Relaxed surfaces of Pt29Mn11 (R-3m)

Miller indices refer to the conventional cell with roughly a = 5.6 Å, c = 134.6 Å. A slab's termination, or an adsorbate's site, needn't be the most stable one. Unless it was free, the lattice is the bulk crystal's, which may come from another functional.

A (0001) slab (22 Mn and 58 Pt atoms, net moment 64.3 μB), relaxed in r2SCAN:
80
Lattice="5.5439 0 0 2.7436 4.8174 0 0 0 56.6715" pbc="T T F"
Pt 4.005 2.328 7.145
Pt 6.775 2.327 7.145
Pt 5.375 4.735 7.145
Pt 8.146 4.735 7.144
Mn 2.6 1.511 9.235
Mn 5.371 1.507 9.238
Mn 3.968 3.921 9.238
Mn 6.751 3.924 9.241
Pt 5.352 3.111 11.317
Pt 1.196 0.695 11.364
Pt 3.971 0.704 11.367
Pt 2.576 3.102 11.367
Pt 3.963 2.304 13.721
Pt 6.742 2.305 13.714
Pt 5.339 4.718 13.714
Mn 8.111 4.715 13.722
Mn 2.583 1.501 15.94
Pt 5.356 1.503 15.97
Pt 3.957 3.911 15.97
Pt 6.726 3.91 15.965
Pt 1.197 0.696 18.211
Pt 3.967 0.696 18.209
Pt 2.568 3.103 18.209
Mn 5.341 3.104 18.219
Pt 3.956 2.3 20.459
Pt 6.728 2.3 20.458
Pt 5.328 4.709 20.458
Mn 8.099 4.708 20.462
Mn 2.572 1.495 22.71
Pt 5.344 1.495 22.709
Pt 3.943 3.904 22.709
Pt 6.715 3.904 22.709
Pt 1.186 0.69 24.961
Pt 3.959 0.69 24.96
Pt 2.558 3.099 24.96
Mn 5.33 3.099 24.96
Pt 3.946 2.294 27.211
Pt 6.718 2.294 27.211
Pt 5.318 4.702 27.211
Mn 8.09 4.702 27.211
Mn 2.561 1.489 29.461
Pt 5.333 1.489 29.461
Pt 3.933 3.898 29.461
Pt 6.705 3.898 29.461
Pt 1.177 0.684 31.711
Pt 3.949 0.684 31.711
Pt 2.549 3.093 31.711
Mn 5.32 3.093 31.712
Pt 3.936 2.288 33.962
Pt 6.707 2.287 33.962
Pt 5.307 4.696 33.962
Mn 8.079 4.696 33.961
Mn 2.551 1.483 36.21
Pt 5.323 1.483 36.213
Pt 3.923 3.892 36.213
Pt 6.695 3.891 36.213
Pt 1.167 0.678 38.46
Pt 3.94 0.678 38.462
Pt 2.539 3.088 38.462
Mn 5.31 3.087 38.453
Pt 3.924 2.281 40.706
Pt 6.694 2.281 40.702
Pt 5.295 4.688 40.702
Mn 8.068 4.69 40.731
Mn 2.54 1.476 42.949
Pt 5.312 1.473 42.958
Pt 3.909 3.886 42.958
Pt 6.688 3.887 42.95
Pt 1.167 0.678 45.308
Pt 3.937 0.67 45.305
Pt 2.531 3.089 45.305
Pt 5.298 3.08 45.355
Mn 3.9 2.267 47.431
Mn 6.683 2.27 47.434
Mn 5.28 4.684 47.434
Mn 8.051 4.68 47.436
Pt 2.505 1.456 49.528
Pt 5.276 1.456 49.526
Pt 3.876 3.864 49.526
Pt 6.646 3.863 49.527
